Relaxed point defects in HgAgVO4 (Pnma)

Each is one defect in a periodic cell, named by the atoms that it adds and removes. Nearby atoms may have rearranged, and its site needn't be the most stable one. Unless it was free, the lattice is the bulk crystal's, which may come from another functional.

One interstitial O atom (Ag16Hg16O65V16, charge -1, atomic moments summing to 0.9 μB), loosely relaxed in r2SCAN:
113
Lattice="10.2169 -7.1677 0 -10.2169 -7.1677 0 0 -7.1677 -10.8935" pbc="T T T"
Ag -3.626 -16.153 -10.856
Hg -0.09 -17.888 -10.832
Hg -0.107 -7.216 -10.833
V -3.25 -12.557 -10.734
V 6.873 -12.555 -10.679
O -1.513 -12.534 -10.451
O -1.637 -19.716 -10.322
O -3.894 -13.986 -9.995
O 6.22 -14.001 -9.992
O -3.938 -11.156 -9.989
O 6.2 -11.137 -9.96
O -1.414 -9.1 -9.768
O -1.405 -16.094 -9.717
O 3.74 -16.093 -9.377
O 3.738 -8.963 -9.362
O 1.18 -18.28 -9.094
O -9.046 -13.953 -9.109
O 1.191 -13.961 -9.118
O 1.198 -11.123 -9.067
O -6.644 -12.54 -8.691
O 3.556 -12.544 -8.566
V 1.829 -12.55 -8.358
V -8.383 -12.538 -8.373
Ag 1.541 -8.953 -8.265
Ag 1.568 -16.119 -8.245
Hg -5.074 -14.339 -8.201
Hg -5.091 -10.756 -8.179
Hg 5.132 -14.365 -8.108
Ag -1.507 -12.562 -8.116
Hg 5.11 -10.729 -8.079
V -1.797 -9.037 -8.081
V -1.79 -16.11 -8.035
Ag 8.724 -12.549 -7.989
O -3.526 -9.004 -7.752
O -3.523 -16.133 -7.725
O -1.144 -7.605 -7.454
O -1.119 -17.523 -7.335
O -1.124 -14.704 -7.279
O -1.12 -10.417 -7.261
O -3.686 -12.569 -6.978
O 6.374 -12.562 -6.903
O 1.421 -12.575 -6.658
O -8.742 -12.539 -6.702
O -6.252 -10.375 -6.369
O 3.966 -7.511 -6.389
O 3.901 -14.683 -6.303
O 3.818 -10.363 -6.317
O 1.556 -16.202 -5.886
O 1.51 -8.779 -5.881
V -6.932 -8.985 -5.606
V 3.253 -8.874 -5.617
Ag -6.695 -12.53 -5.466
Ag 3.246 -12.527 -5.525
Hg -0.005 -14.366 -5.406
Hg -0.019 -10.729 -5.421
Ag -3.5 -8.995 -5.376
Hg -0.034 -7.166 -5.42
Hg -0.062 -3.601 -5.392
V -3.3 -12.557 -5.3
V 6.916 -12.569 -5.267
Ag 6.677 -8.913 -5.347
O -1.428 -5.465 -5.281
O -1.568 -12.576 -4.992
O -3.98 -13.961 -4.558
O -3.941 -11.124 -4.594
O 6.889 -11.001 -4.54
O -3.442 -6.951 -4.471
O 4.927 -12.506 -4.345
O -1.286 -16.071 -4.228
O -1.311 -9.003 -4.214
O 3.695 -8.861 -3.966
O -6.505 -9.007 -3.943
O 1.433 -13.962 -3.785
O 1.386 -11.093 -3.81
O 1.192 -3.947 -3.59
O 1.246 -6.771 -3.511
O 3.602 -5.32 -3.123
Hg 5.057 -10.821 -2.915
Hg -5.175 -7.063 -2.874
V 1.595 -12.523 -2.795
Ag 1.534 -8.974 -2.794
Ag -8.655 -8.932 -2.779
Ag -1.596 -5.388 -2.798
V 1.859 -5.339 -2.82
Ag -1.613 -12.55 -2.653
Hg -5.077 -10.725 -2.706
Hg 5.124 -7.155 -2.681
V 8.362 -9.019 -2.592
V -1.849 -8.911 -2.569
O 6.609 -9.009 -2.396
O -3.595 -8.939 -2.34
O 3.163 -12.491 -2.174
O -1.221 -3.282 -1.877
O -1.243 -10.289 -1.766
O 8.945 -7.647 -1.752
O -1.199 -7.483 -1.837
O -3.686 -12.535 -1.482
O 0.502 -12.544 -1.469
O -3.661 -5.387 -1.492
O 1.416 -5.313 -1.144
O -6.306 -10.437 -0.868
O 4.177 -10.173 -0.943
O -6.109 -7.681 -0.935
O 3.878 -7.424 -0.89
O 1.606 -9.024 -0.456
O 1.584 -1.749 -0.437
V -6.887 -8.983 -0.153
V 3.344 -8.903 -0.169
Hg 0.046 -7.165 -0.071
Hg 0.033 -3.585 -0.065
Ag 6.578 -8.998 -0.001
Ag -6.48 -5.338 -0.023
Ag 3.618 -5.347 -0.007

One interstitial Ag atom (Ag17Hg16O64V16, charge +1), loosely relaxed in r2SCAN:
113
Lattice="10.2169 -7.1677 0 -10.2169 -7.1677 0 0 -7.1677 -10.8935" pbc="T T T"
Ag 6.67 -16.065 -10.859
Hg 10.155 -14.308 -10.884
Hg -0.006 -17.888 -10.824
Hg 0.058 -10.678 -10.841
Ag -3.659 -16.125 -10.719
V 6.888 -12.498 -10.748
V -3.185 -12.432 -10.662
O -1.603 -19.648 -10.47
O -1.481 -12.493 -10.382
O -3.879 -13.867 -10.042
O 6.267 -13.938 -10.042
O 6.209 -11.11 -9.97
O -3.835 -11.023 -9.928
O -1.406 -16.126 -9.722
O -1.403 -8.932 -9.693
O 3.734 -16.11 -9.421
O 3.776 -8.893 -9.408
O 1.126 -13.934 -9.109
O 1.214 -11.081 -9.054
O 1.094 -6.776 -9.087
O 1.202 -18.273 -9.031
O -6.685 -12.639 -8.661
O 3.529 -12.593 -8.611
Ag 1.507 -16.078 -8.322
V -8.409 -12.563 -8.337
V 1.801 -12.542 -8.341
Ag 1.623 -8.899 -8.258
Hg 5.117 -14.356 -8.222
Hg -5.104 -14.339 -8.198
Hg -5.111 -10.781 -8.23
Ag 8.627 -12.597 -8.119
Hg 5.083 -10.76 -8.148
V -1.814 -16.138 -8.046
Ag -1.491 -12.578 -8.028
V -1.821 -8.96 -8.021
O -3.544 -16.089 -7.763
O -3.547 -8.948 -7.739
O -1.208 -17.583 -7.326
O -1.119 -14.745 -7.302
O -1.181 -10.401 -7.312
O -1.167 -7.553 -7.267
O -3.754 -12.614 -6.999
O 6.461 -12.571 -6.983
O 1.385 -12.571 -6.667
O 1.396 -5.423 -6.662
O -6.439 -10.552 -6.577
O 3.945 -14.866 -6.423
O 3.925 -10.444 -6.349
O 3.958 -7.608 -6.341
O 1.517 -16.153 -5.937
O 1.56 -8.975 -5.907
V -6.976 -9.132 -5.777
Ag 3.592 -12.64 -5.61
V 3.287 -9.007 -5.614
Hg -0.051 -14.334 -5.459
Ag -6.661 -12.642 -5.527
Hg 10.189 -10.796 -5.536
Hg -0.034 -10.743 -5.504
Hg 0.006 -7.176 -5.479
Ag -3.627 -8.973 -5.369
Ag 6.665 -8.987 -5.391
V -3.362 -12.568 -5.322
V 6.879 -12.568 -5.311
O -1.634 -12.533 -5.046
O -1.607 -5.395 -5.03
O -4.04 -11.141 -4.631
O 6.219 -11.147 -4.566
O -3.997 -6.82 -4.596
O -3.982 -13.992 -4.549
O -1.375 -16.127 -4.216
O -1.396 -8.987 -4.236
O -6.522 -9.34 -4.104
O 3.68 -8.986 -3.935
O 1.088 -3.963 -3.675
O 0.953 -13.871 -3.579
O 1.06 -11.023 -3.639
O 1.11 -6.791 -3.634
Ag -6.713 -7.385 -3.426
O 3.498 -5.378 -3.196
O 3.399 -12.452 -3.122
V 1.647 -12.437 -2.872
V 1.777 -5.365 -2.919
Hg 5.067 -10.71 -2.786
Ag -9.005 -9.024 -2.767
Ag 1.552 -8.91 -2.784
Ag -1.605 -12.527 -2.696
Hg -5.112 -10.804 -2.726
Hg 5.092 -7.17 -2.747
Ag -1.281 -5.294 -2.702
V -1.738 -9.001 -2.561
V 8.407 -8.944 -2.549
O -3.488 -9.081 -2.253
O 6.684 -8.977 -2.301
Hg -4.244 -7.007 -2.287
O -1.206 -14.672 -1.809
O -1.085 -10.4 -1.833
O -1.167 -7.53 -1.837
O -1.09 -3.156 -1.778
O -3.734 -12.484 -1.532
O -3.527 -5.126 -1.497
O 1.288 -12.437 -1.202
O 1.377 -5.346 -1.245
O 4 -10.383 -0.915
O -6.263 -10.338 -0.912
O -6.192 -7.495 -0.937
O 3.963 -7.517 -0.933
O 1.612 -1.692 -0.459
O 1.601 -8.965 -0.448
V 3.334 -8.952 -0.196
V -6.873 -8.895 -0.189
Ag -6.69 -5.365 -0.119
Ag 3.557 -5.339 -0.092
Hg 0.02 -7.16 -0.045

One interstitial Hg atom (Ag16Hg17O64V16, charge +2), loosely relaxed in r2SCAN:
113
Lattice="10.2169 -7.1677 0 -10.2169 -7.1677 0 0 -7.1677 -10.8935" pbc="T T T"
Hg 0.034 -14.321 -10.871
Hg 0.005 -7.18 -10.874
Hg 0.023 -17.901 -10.809
Ag -3.495 -16.027 -10.839
V 6.951 -12.541 -10.758
Ag 6.648 -16.025 -10.72
V -3.217 -12.542 -10.717
O -1.542 -19.785 -10.47
O -1.495 -12.569 -10.421
O -3.813 -18.219 -10.097
O -3.897 -13.934 -9.969
O 6.208 -13.877 -9.952
O -3.863 -11.087 -10.048
O -1.352 -16.084 -9.677
O -1.355 -8.867 -9.692
O 3.74 -16.067 -9.361
O 3.758 -8.872 -9.37
O 1.32 -10.931 -9.285
O 1.207 -18.185 -9.056
O -9.056 -13.859 -9.035
O 1.205 -13.783 -9.038
O -6.647 -12.504 -8.627
O 3.598 -12.445 -8.569
V 1.864 -12.32 -8.431
V -8.374 -12.46 -8.32
Hg 5.158 -10.675 -8.35
Ag 1.507 -8.843 -8.284
Ag 1.573 -15.991 -8.237
Hg -5.072 -14.274 -8.164
Hg -5.026 -10.759 -8.236
Hg 5.153 -14.297 -8.105
Ag -1.448 -12.513 -8.059
Ag 8.625 -12.51 -8.099
V -1.781 -16.109 -8.014
V -1.763 -8.907 -8.017
O -3.521 -16.107 -7.738
O -3.491 -8.956 -7.74
O -1.135 -17.532 -7.282
O -1.099 -14.697 -7.285
O -1.082 -10.331 -7.341
O -1.156 -7.479 -7.234
O -3.667 -12.541 -6.963
O 6.465 -12.471 -6.865
O 1.365 -12.102 -6.771
O -8.777 -12.472 -6.644
O 4.013 -10.244 -6.471
O -6.157 -10.532 -6.381
O 3.925 -7.415 -6.364
O 4.187 -14.875 -6.244
Ag 2.103 -13.927 -6
O 1.574 -8.913 -5.926
O 1.717 -16.22 -5.842
V -6.758 -9.151 -5.572
V 3.276 -8.822 -5.649
Hg -10.165 -10.779 -5.495
Ag -6.699 -12.533 -5.416
Hg -0.063 -10.681 -5.397
Ag -3.513 -9.004 -5.375
Ag 6.52 -9.037 -5.401
Hg -0.014 -7.124 -5.449
V -3.328 -12.548 -5.28
Hg -0.505 -14.502 -5.173
V 6.91 -12.526 -5.211
Hg 3.761 -11.785 -5.102
O -1.586 -12.491 -4.958
O -1.593 -5.303 -4.971
O -3.942 -14.006 -4.57
O -3.979 -11.147 -4.544
O -3.89 -6.825 -4.511
O 6.149 -11.156 -4.406
O 8.694 -9.115 -4.232
O -1.332 -9.04 -4.227
O 3.661 -8.914 -3.994
O -6.399 -9.169 -3.901
O 1.145 -6.815 -3.655
O 1.11 -14.037 -3.649
O 1.191 -11.186 -3.598
O 1.127 -3.968 -3.614
O 3.542 -12.677 -3.217
O 3.516 -5.384 -3.107
V 1.761 -12.631 -2.88
V 1.779 -5.395 -2.886
Ag -8.569 -9.032 -2.781
Ag 1.576 -8.97 -2.753
Hg 5.118 -7.171 -2.755
Hg -4.957 -7.256 -2.702
Ag -1.498 -12.55 -2.582
Hg -5.058 -10.827 -2.621
Ag -1.402 -5.452 -2.632
V -1.72 -9.041 -2.54
V 8.385 -9.012 -2.517
Hg 5.298 -10.814 -2.407
O -3.447 -9.085 -2.279
O 6.678 -8.927 -2.185
O -1.117 -14.764 -1.883
O -1.03 -10.431 -1.763
O -1.116 -7.601 -1.838
O -1.207 -3.276 -1.783
O -3.686 -12.591 -1.54
O -3.602 -5.436 -1.512
O 1.411 -12.641 -1.221
O 1.362 -5.413 -1.22
O -6.132 -7.555 -0.942
O 4.013 -7.57 -0.914
O -6.282 -10.401 -0.819
O 3.9 -10.433 -0.846
O 1.634 -1.662 -0.46
O 1.601 -8.882 -0.402
V -6.862 -8.925 -0.155
V 3.329 -8.947 -0.135
Ag -6.686 -5.467 -0.059
Ag 3.588 -5.437 -0.096
Hg 0.021 -3.532 -0.063

One interstitial Hg atom (Ag16Hg17O64V16, charge +1, atomic moments summing to 0.8 μB), loosely relaxed in r2SCAN:
113
Lattice="10.2169 -7.1677 0 -10.2169 -7.1677 0 0 -7.1677 -10.8935" pbc="T T T"
Hg 0.038 -17.885 -10.82
Ag -3.478 -16.014 -10.832
V 6.925 -12.506 -10.751
Ag 6.625 -16.042 -10.725
V -3.247 -12.525 -10.711
O -1.567 -19.742 -10.476
O -1.521 -12.557 -10.424
O -3.872 -18.21 -10.049
O -3.921 -13.923 -9.967
O 6.22 -13.88 -9.991
O -3.87 -11.072 -10.009
O -1.323 -16.077 -9.681
O -1.328 -8.848 -9.717
O 3.722 -8.847 -9.355
O 3.719 -16.014 -9.316
O 1.355 -10.915 -9.323
O 1.229 -13.784 -9.166
O 1.205 -18.175 -9.029
O -9.069 -13.848 -9.032
O -6.652 -12.505 -8.65
O 3.59 -12.446 -8.546
V 1.849 -12.336 -8.491
V -8.373 -12.458 -8.32
Hg 5.127 -10.622 -8.312
Ag 1.518 -15.967 -8.248
Hg -5.041 -10.753 -8.223
Ag 1.544 -8.822 -8.241
Hg -5.076 -14.262 -8.143
Hg 5.161 -14.287 -8.135
Ag 8.669 -12.54 -8.111
V -1.742 -16.099 -8.007
Ag -1.386 -12.561 -8.045
V -1.735 -8.914 -8.036
O -3.463 -8.946 -7.777
O -3.471 -16.05 -7.746
O -1.072 -10.345 -7.364
O -1.138 -17.555 -7.283
O -1.008 -14.729 -7.265
O -1.105 -7.51 -7.233
O -3.639 -12.565 -6.955
O 6.565 -12.583 -6.89
O 1.228 -12.185 -6.872
O -8.761 -12.486 -6.639
O -6.156 -10.561 -6.375
O 4.183 -10.166 -6.382
O 4.225 -14.936 -6.273
O 3.944 -7.401 -6.33
Ag 1.909 -14.018 -6.043
O 1.638 -8.968 -5.911
O 1.735 -16.23 -5.824
V -6.736 -9.165 -5.57
V 3.347 -8.839 -5.605
Hg -10.167 -10.793 -5.515
Ag -6.705 -12.54 -5.391
Hg 3.911 -12.242 -5.354
Hg 0.002 -10.696 -5.42
Ag 6.443 -9.087 -5.411
Ag -3.491 -9.046 -5.428
Hg 0.048 -7.165 -5.45
V -3.31 -12.559 -5.273
V 6.975 -12.602 -5.222
Hg -0.601 -14.5 -5.027
O -1.527 -5.36 -4.959
O -1.561 -12.472 -4.947
O -3.979 -11.166 -4.557
O -3.898 -14.017 -4.543
O 6.207 -11.239 -4.455
O -3.825 -6.894 -4.492
O -1.357 -9.071 -4.256
O 8.647 -9.156 -4.246
O -6.362 -9.159 -3.896
O 3.727 -8.889 -3.934
O 1.219 -14.001 -3.626
O 1.226 -11.156 -3.607
O 1.185 -6.813 -3.649
O 1.128 -3.95 -3.638
O 3.521 -5.345 -3.078
O 3.54 -12.554 -2.88
V 1.779 -5.372 -2.891
V 1.784 -12.573 -2.816
Ag -8.576 -9.011 -2.803
Ag 1.606 -8.992 -2.754
Hg -5.019 -7.214 -2.724
Hg 5.111 -7.161 -2.741
Hg -5.065 -10.8 -2.616
V -1.763 -9.029 -2.576
Ag -1.479 -5.422 -2.627
Ag -1.462 -12.523 -2.546
Hg 5.158 -10.809 -2.533
V 8.322 -9.037 -2.523
O -3.488 -9.071 -2.279
O 6.615 -8.995 -2.194
O -1.155 -7.578 -1.89
O 9.011 -7.605 -1.909
O -1.06 -10.39 -1.778
O -1.229 -3.27 -1.779
O -3.706 -12.534 -1.537
O -3.647 -5.387 -1.494
O 1.224 -12.579 -1.191
O 1.336 -5.383 -1.238
O -6.15 -7.546 -0.918
O 3.997 -7.515 -0.887
O -6.322 -10.375 -0.806
O 3.924 -10.357 -0.775
O 1.599 -1.631 -0.474
O 1.588 -8.868 -0.4
V -6.897 -8.901 -0.141
V 3.316 -8.894 -0.099
Ag -6.662 -5.422 -0.102
Ag 3.6 -5.39 -0.101
Hg 0.006 -3.515 -0.057
Hg -0.018 -14.32 -0.002
Hg -0.009 -7.147 -0.046

One interstitial V atom (Ag16Hg16O64V17, charge +5), loosely relaxed in r2SCAN:
113
Lattice="10.2169 -7.1677 0 -10.2169 -7.1677 0 0 -7.1677 -10.8935" pbc="T T T"
Ag -3.474 -16.079 -10.873
V -3.213 -12.622 -10.869
V 3.312 -16.109 -10.777
Hg 0.045 -14.381 -10.801
V 7.027 -12.577 -10.787
Hg -0.07 -10.738 -10.819
Hg -0.025 -17.797 -10.717
Ag 6.69 -16.097 -10.638
O -1.457 -12.738 -10.598
O -1.449 -19.793 -10.414
O -3.792 -18.244 -10.192
O -3.93 -13.992 -10.082
O -3.736 -11.193 -10.141
O 6.299 -13.884 -9.964
O -1.323 -16.011 -9.56
O -6.425 -16.079 -9.511
O -1.242 -8.795 -9.534
O 1.28 -10.952 -9.216
O 3.686 -16.084 -9.114
O -8.857 -13.8 -9.122
O 1.27 -18.153 -8.996
O 1.257 -13.756 -8.883
O 3.701 -12.42 -8.799
O -6.542 -12.372 -8.598
V 2.011 -12.324 -8.42
Hg 5.272 -10.709 -8.356
Ag 1.582 -8.831 -8.449
Hg -5.095 -14.358 -8.272
Ag -1.797 -12.929 -8.273
V -8.266 -12.4 -8.348
Ag 8.341 -12.252 -8.232
Hg -5.128 -10.741 -8.183
Ag 1.431 -15.939 -8.099
Hg 5.088 -14.302 -8.109
V -1.939 -9.194 -8.018
V -1.778 -16.06 -7.891
O -3.715 -9.107 -7.932
O -3.53 -16.107 -7.692
O -1.443 -10.743 -7.606
O -1.134 -17.525 -7.229
O -1.149 -14.713 -7.036
O -3.89 -12.594 -6.995
O 6.468 -12.561 -6.967
O 1.836 -12.093 -6.681
O -1.531 -8.073 -6.728
O -8.754 -12.518 -6.614
O 3.987 -10.326 -6.586
O 3.708 -7.534 -6.592
Hg -0.063 -6.726 -6.594
O 3.87 -14.681 -6.298
O -6.527 -10.329 -6.237
Hg -0.095 -11.936 -6.069
O 1.37 -16.027 -5.756
V 3.369 -8.994 -5.776
O 1.467 -9.145 -5.711
Ag -6.539 -12.54 -5.561
Ag 3.823 -12.493 -5.458
V -7.074 -8.889 -5.536
Ag -3.833 -9.007 -5.435
Hg -0.075 -3.617 -5.409
V -3.513 -12.552 -5.332
V 6.866 -12.59 -5.275
Ag 6.469 -9.059 -5.335
O -1.789 -12.432 -4.986
O -1.635 -5.392 -5.003
Hg -0.135 -14.654 -4.852
O -4.1 -13.993 -4.621
O -4.264 -11.143 -4.618
O -3.994 -6.892 -4.589
O 6.115 -11.238 -4.518
O -1.007 -9.236 -4.18
O 8.645 -9.115 -4.188
V 0.681 -8.959 -4.173
O 4.044 -8.986 -4.219
O -6.689 -8.878 -3.847
O 0.96 -7.291 -3.692
O 1.048 -4.251 -3.658
O 0.637 -12.98 -3.6
O 3.33 -12.298 -3.161
O 3.373 -5.745 -3.248
O 1.319 -10.197 -3.13
V 1.681 -5.693 -2.979
Hg -5.292 -10.772 -2.815
Hg -5.16 -7.16 -2.832
Ag -1.529 -12.556 -2.651
V 1.715 -11.996 -2.716
Ag -8.638 -9.438 -2.658
Ag -1.505 -5.504 -2.703
Hg 5.206 -10.838 -2.503
O -3.561 -9.068 -2.489
V -1.866 -9.096 -2.497
V 8.377 -9.085 -2.464
Ag 2.809 -8.381 -2.474
Hg 5.391 -7.114 -2.541
O 6.657 -9.033 -2.101
O 9.101 -7.673 -1.858
O -1.294 -7.663 -1.847
O -1.141 -3.333 -1.743
O -3.56 -12.643 -1.592
O -1.315 -10.426 -1.576
O -3.694 -5.455 -1.647
O 1.397 -5.674 -1.333
O 1.466 -12.28 -1.079
O -6.328 -10.385 -1.02
O -6.192 -7.492 -0.998
O 3.925 -10.342 -0.697
O 4.054 -7.571 -0.67
O 1.602 -1.622 -0.481
V -6.876 -8.896 -0.268
O 1.586 -8.818 -0.236
Ag 3.697 -5.353 -0.24
Ag -6.453 -5.408 -0.112
Hg 0.052 -14.285 -0.026

One interstitial V atom (Ag16Hg16O64V17, charge +4, atomic moments summing to 0.9 μB), loosely relaxed in r2SCAN:
113
Lattice="10.2169 -7.1677 0 -10.2169 -7.1677 0 0 -7.1677 -10.8935" pbc="T T T"
V -3.238 -12.612 -10.86
Ag -3.474 -16.083 -10.832
V 3.322 -16.103 -10.79
Hg 0.035 -14.376 -10.819
V 7.018 -12.589 -10.78
Hg -0.073 -10.733 -10.839
Hg 0.001 -17.809 -10.744
Ag 6.681 -16.099 -10.648
O -1.49 -12.711 -10.586
O -1.46 -19.82 -10.413
O -3.798 -18.257 -10.154
O -3.942 -13.987 -10.063
O -3.771 -11.181 -10.137
O 6.289 -13.902 -9.974
O -1.306 -15.996 -9.532
O 3.757 -8.897 -9.489
O -1.242 -8.777 -9.549
O 1.293 -10.954 -9.256
O 3.713 -16.07 -9.124
O -8.847 -13.809 -9.112
O 1.261 -18.158 -9.001
O 1.21 -13.76 -8.894
O 3.676 -12.458 -8.821
O -6.535 -12.361 -8.619
V -8.255 -12.401 -8.356
V 1.992 -12.334 -8.446
Hg 5.258 -10.717 -8.356
Ag 1.581 -8.85 -8.359
Hg -5.089 -14.345 -8.256
Ag -1.774 -12.938 -8.264
Ag 8.38 -12.257 -8.227
Hg -5.115 -10.726 -8.174
Ag 1.448 -15.945 -8.109
Hg 5.096 -14.306 -8.1
V -1.912 -9.188 -8.026
V -1.765 -16.055 -7.869
O -3.683 -9.093 -7.912
O -3.509 -16.093 -7.684
O -1.411 -10.744 -7.645
O -1.127 -17.528 -7.206
O -1.137 -14.707 -7.005
O -3.868 -12.563 -6.978
O 6.481 -12.59 -6.988
O 1.833 -12.083 -6.709
O -1.464 -8.095 -6.725
O -8.711 -12.502 -6.618
O 4.016 -10.314 -6.605
O 3.758 -7.51 -6.569
Hg -0.009 -6.726 -6.561
O 3.869 -14.657 -6.29
O -6.49 -10.309 -6.247
Hg -0.075 -11.898 -6.041
O 1.4 -16.027 -5.766
O 1.544 -9.118 -5.753
V 3.395 -8.981 -5.77
Ag -6.522 -12.516 -5.544
Ag 3.816 -12.46 -5.468
V -7.053 -8.878 -5.535
Ag -3.74 -9.025 -5.408
Hg -0.061 -3.628 -5.404
V 6.87 -12.611 -5.29
V -3.492 -12.527 -5.314
Ag 6.477 -9.054 -5.335
O -1.772 -12.369 -4.968
O -1.635 -5.418 -5.016
Hg -0.137 -14.668 -4.863
O -4.042 -13.98 -4.603
O -4.272 -11.14 -4.591
O -3.992 -6.904 -4.592
O 6.126 -11.251 -4.542
O 8.638 -9.123 -4.192
V 0.614 -8.957 -4.217
O 4.093 -8.987 -4.213
O -1.125 -9.252 -4.115
O -6.676 -8.871 -3.844
O 0.938 -7.215 -3.78
O 1.059 -4.239 -3.672
O 0.65 -13.047 -3.616
O 3.374 -5.76 -3.251
O 3.342 -12.306 -3.169
O 1.292 -10.288 -3.191
V 1.668 -5.719 -3.015
V 1.707 -12.009 -2.752
Hg -5.298 -10.769 -2.784
Hg -5.169 -7.157 -2.829
Ag -8.629 -9.446 -2.655
Ag -1.514 -5.518 -2.711
Ag -1.52 -12.548 -2.633
Hg 5.343 -7.12 -2.561
Hg 5.189 -10.837 -2.536
V -1.895 -9.097 -2.453
V 8.359 -9.086 -2.471
Ag 2.739 -8.47 -2.511
O -3.598 -9.053 -2.443
O 6.639 -9.035 -2.115
O 9.076 -7.675 -1.863
O -1.309 -7.662 -1.797
O -1.164 -3.337 -1.747
O -3.581 -12.649 -1.578
O -3.713 -5.451 -1.64
O -1.369 -10.437 -1.518
O 1.358 -5.712 -1.364
O 1.442 -12.281 -1.1
O -6.343 -10.378 -0.991
O -6.199 -7.489 -0.978
O 3.938 -10.335 -0.702
O 4.03 -7.563 -0.703
O 1.586 -1.605 -0.487
Ag 3.618 -5.36 -0.258
V -6.893 -8.885 -0.248
O 1.597 -8.834 -0.225
Ag -6.485 -5.394 -0.13
Hg 0.069 -14.267 -0.042

O in place of one Ag atom (Ag15Hg16O65V16, charge +1), loosely relaxed in r2SCAN:
112
Lattice="10.2169 -7.1677 0 -10.2169 -7.1677 0 0 -7.1677 -10.8935" pbc="T T T"
Ag -3.747 -16.199 -10.857
Ag 6.695 -16.18 -10.81
V -3.351 -12.52 -10.793
Hg -0.073 -10.68 -10.825
V 6.871 -12.568 -10.69
O -1.617 -19.683 -10.417
O -3.748 -13.989 -9.987
O 6.273 -14.035 -9.973
O 6.136 -11.206 -9.927
O -3.824 -11.137 -9.888
O -1.621 -16.622 -9.755
O -1.352 -8.954 -9.674
O 3.545 -16.092 -9.288
O 1.179 -13.907 -9.278
O 3.73 -8.916 -9.35
O -9.075 -13.891 -9.112
O 1.152 -18.193 -8.956
O 1.19 -11.072 -9.028
O 3.509 -12.557 -8.576
O -6.66 -12.506 -8.644
V 1.783 -12.534 -8.361
Ag 1.583 -15.924 -8.311
V -8.392 -12.496 -8.339
Hg -5.079 -14.321 -8.238
Ag 1.539 -8.897 -8.225
V -1.873 -16.294 -8.133
O -1.386 -14.459 -8.104
Hg 5.164 -14.33 -8.149
Ag 8.646 -12.589 -8.083
Hg -5.042 -10.777 -8.098
Hg 5.055 -10.764 -8.106
V -1.766 -8.948 -7.988
O -3.55 -16.163 -7.699
O -3.498 -8.993 -7.699
O -0.415 -15.245 -7.419
O -1.146 -7.495 -7.261
O -1.298 -17.686 -7.187
O -1.059 -10.294 -7.242
O -3.956 -12.631 -6.866
O 6.654 -12.599 -6.877
O 1.365 -12.665 -6.699
O 1.472 -5.416 -6.663
O 4.047 -14.697 -6.34
O -6.254 -10.369 -6.302
O 3.923 -10.428 -6.302
O 4.013 -7.599 -6.35
O 1.624 -16.023 -5.874
O 1.588 -8.917 -5.868
Ag -6.565 -12.601 -5.585
V 3.31 -8.967 -5.587
V -6.868 -8.928 -5.591
Hg -0.007 -17.908 -5.528
Ag 3.483 -12.586 -5.503
Hg -0.034 -10.813 -5.479
Ag 6.6 -8.91 -5.361
Hg 0.003 -7.158 -5.426
Hg 0.05 -14.315 -5.305
V -3.328 -12.618 -5.277
Ag -3.56 -8.942 -5.348
V 6.941 -12.555 -5.182
O -1.571 -12.732 -5.135
O -1.563 -5.422 -4.707
O 6.285 -11.099 -4.55
O -3.795 -11.145 -4.51
O -4.001 -6.784 -4.479
O -3.988 -13.968 -4.425
O -1.434 -15.952 -4.289
O -1.406 -8.942 -4.24
O -6.484 -8.932 -3.91
O 3.695 -8.947 -3.898
O 1.164 -3.914 -3.781
O 1.049 -11.149 -3.671
O 1.185 -6.76 -3.616
O 1.243 -13.984 -3.428
O 3.508 -12.415 -3.167
O 3.552 -5.297 -3.204
V 1.817 -5.299 -2.956
V 1.796 -12.479 -2.834
Hg -5.087 -10.745 -2.753
Hg 5.066 -10.658 -2.754
Ag -8.669 -9.028 -2.765
Ag 1.478 -8.968 -2.838
Ag -1.619 -12.484 -2.708
Hg -5.207 -7.161 -2.709
V -1.824 -8.961 -2.576
V 8.418 -8.853 -2.603
Hg 5.056 -7.148 -2.622
Ag -1.518 -5.294 -2.514
O -3.556 -8.955 -2.302
O 6.7 -8.947 -2.265
O -1.043 -3.095 -1.967
O -1.173 -10.374 -1.861
O -1.174 -14.613 -1.808
O -1.147 -7.524 -1.843
O -3.742 -12.536 -1.468
O -4.187 -5.322 -1.397
O 1.393 -5.225 -1.293
O 1.442 -12.397 -1.142
O -6.236 -10.301 -0.892
O -6.343 -7.492 -0.868
O 4.03 -10.249 -0.805
O 3.879 -7.44 -0.814
O 1.545 -8.986 -0.496
O 1.541 -1.819 -0.39
O -1.622 -5.244 -0.25
V -6.94 -8.929 -0.127
V 3.253 -8.896 -0.115
Hg 0.019 -7.066 -0.122
Ag -6.533 -5.285 -0.095
Ag 3.521 -5.25 -0.057
Hg 0.007 -14.292 -0.022
Hg 0.035 -10.807 -0.011
